Relaxed surfaces of ThSiO4 (I41/amd)

Miller indices refer to the conventional cell with roughly a = 7.1 Å, c = 6.3 Å. A slab's termination, or an adsorbate's site, needn't be the most stable one. Unless it was free, the lattice is the bulk crystal's, which may come from another functional.

A (100) slab (24 O, 6 Si and 6 Th atoms), relaxed in r2SCAN+rVV10:
36
Lattice="6.3235 0 0 0 7.128 0 0 0 25.2677" pbc="T T F"
O 0.337 1.782 7.895
O 5.987 5.346 7.895
O 4.426 0.541 8.985
Si 5.506 1.782 9.013
O 4.426 3.023 8.985
O 1.898 4.105 8.985
Si 0.817 5.346 9.013
O 1.898 6.587 8.985
Th 2.244 1.782 9.099
Th 4.079 5.346 9.099
O 0.156 1.782 10.367
O 6.168 5.346 10.367
O 2.864 1.782 11.367
O 3.459 5.346 11.367
O 4.953 0.518 12.634
Th 0.74 1.782 12.634
Si 3.911 1.782 12.634
O 4.953 3.046 12.634
O 1.37 4.082 12.634
Si 2.412 5.346 12.634
Th 5.583 5.346 12.634
O 1.37 6.61 12.634
O 2.864 1.782 13.901
O 3.459 5.346 13.901
O 0.156 1.782 14.901
O 6.168 5.346 14.901
Th 2.244 1.782 16.168
Th 4.079 5.346 16.168
O 4.426 0.541 16.283
Si 5.506 1.782 16.255
O 4.426 3.023 16.283
O 1.898 4.105 16.283
Si 0.817 5.346 16.255
O 1.898 6.587 16.283
O 0.337 1.782 17.372
O 5.987 5.346 17.372

A (310) slab (40 O, 10 Si and 10 Th atoms), relaxed in r2SCAN+rVV10:
60
Lattice="6.3235 0 0 -3.1617 11.2704 0 0 0 28.1538" pbc="T T F"
O 3.684 7.125 7.894
O 1.236 8.354 8.497
Si 2.45 7.362 8.927
O 2.921 3.571 9.032
Th -0.705 7.312 9.068
O 1.462 6.072 9.346
O -1.172 5.12 9.671
O 3.496 0.145 10.127
Si 4.06 3.949 10.097
Th 1.012 3.947 10.175
O 3.409 7.819 10.224
O 5.124 2.754 10.458
O 1.281 1.694 10.754
Si 2.347 0.523 11.185
O -0.229 8.021 11.201
Th 5.408 0.571 11.26
O 3.081 4.363 11.381
O -1.899 10.607 11.538
O 1.827 9.656 12.04
O 0.337 4.679 12.326
Si 0.8 8.442 12.408
Th 3.949 8.461 12.383
O 3.313 0.98 12.459
O 1.849 7.252 12.807
O 4.563 6.269 13.131
O -0.315 1.29 13.414
Si -0.721 5.067 13.527
Th 2.451 5.081 13.537
O -0.262 8.853 13.575
O 4.553 3.871 13.926
O 1.771 2.892 14.227
Si 0.721 1.695 14.627
Th 3.872 1.681 14.616
O 3.424 9.18 14.579
O 0.315 5.472 14.74
O 1.761 0.494 15.023
O 1.313 10.781 15.347
O 3.01 5.783 15.695
Si 2.361 9.59 15.746
O -0.337 2.083 15.827
Th -0.787 9.572 15.771
O 1.335 8.377 16.113
O -1.263 7.425 16.616
O 3.243 2.4 16.772
Th 0.916 6.191 16.894
Si 3.977 6.239 16.968
O 3.39 10.012 16.953
O -1.281 5.068 17.4
O 1.199 4.009 17.696
O -0.247 10.214 17.93
Th 5.311 2.815 17.979
O 2.827 6.617 18.027
Si 2.264 2.813 18.057
O 1.172 1.642 18.483
O 4.862 0.69 18.808
O 3.403 3.192 19.121
Th -2.457 10.72 19.086
Si 0.711 10.671 19.226
O 1.926 9.679 19.656
O -0.522 10.908 20.26

A (100) slab (40 O, 10 Si and 10 Th atoms), relaxed in r2SCAN+rVV10 with the first 16 atoms held:
60
Lattice="6.3235 0 0 0 7.128 0 0 0 32.3958" pbc="T T F"
O 2.909 1.782 13.894
O 3.415 5.346 13.894
O 0.253 1.782 14.938
O 6.071 5.346 14.938
O 4.49 0.522 16.198
Th 2.371 1.782 16.198
Si 5.533 1.782 16.198
O 4.49 3.042 16.198
O 1.834 4.086 16.198
Si 0.79 5.346 16.198
Th 3.952 5.346 16.198
O 1.834 6.606 16.198
O 0.253 1.782 17.458
O 6.071 5.346 17.458
O 2.909 1.782 18.502
O 3.415 5.346 18.502
O 0.336 1.782 7.899
O 5.988 5.346 7.899
O 4.429 0.541 8.991
Si 5.509 1.782 9.022
O 4.429 3.023 8.991
O 1.895 4.105 8.991
Si 0.814 5.346 9.022
O 1.895 6.587 8.991
Th 2.245 1.782 9.096
Th 4.079 5.346 9.096
O 0.165 1.782 10.372
O 6.158 5.346 10.372
O 2.879 1.782 11.363
O 3.444 5.346 11.363
O 4.978 0.52 12.63
Th 0.771 1.782 12.642
Si 3.937 1.782 12.622
O 4.978 3.044 12.63
O 1.345 4.084 12.63
Si 2.387 5.346 12.622
Th 5.553 5.346 12.642
O 1.345 6.608 12.63
O 4.978 0.52 19.766
Th 0.771 1.782 19.753
Si 3.937 1.782 19.773
O 4.978 3.044 19.766
O 1.345 4.084 19.766
Si 2.387 5.346 19.773
Th 5.553 5.346 19.753
O 1.345 6.608 19.766
O 2.879 1.782 21.033
O 3.444 5.346 21.033
O 0.165 1.782 22.024
O 6.158 5.346 22.024
Th 2.245 1.782 23.299
Th 4.079 5.346 23.299
O 4.429 0.541 23.405
Si 5.509 1.782 23.374
O 4.429 3.023 23.405
O 1.895 4.105 23.405
Si 0.814 5.346 23.374
O 1.895 6.587 23.405
O 0.336 1.782 24.497
O 5.988 5.346 24.497
